Relaxed structures from a DFT study of gaseous MnF2; name: manganese difluoride

They can include metastable forms and fragments. An ion may have rearranged or come apart. Learned potentials proposed many of the starting structures.

The neutral form of MnF2 (2 F and 1 Mn atoms, sextet), relaxed in ωB97X-D3(BJ):
3
pbc="F F F"
Mn 0 0 0
F 1.685 -0.154 0.618
F -1.685 0.154 -0.618

The cation of MnF2 (2 F and 1 Mn atoms, charge +1, quintet), relaxed in ωB97X-D3(BJ):
3
pbc="F F F"
Mn 0.206 0.44 -0.429
F 1.162 -0.356 0.683
F -1.369 -0.083 -0.254

The anion of MnF2 (2 F and 1 Mn atoms, charge -1, quintet), relaxed in ωB97X-D3(BJ):
3
pbc="F F F"
Mn 0 0 0
F -1.077 -1.044 -1.08
F 1.077 1.044 1.08
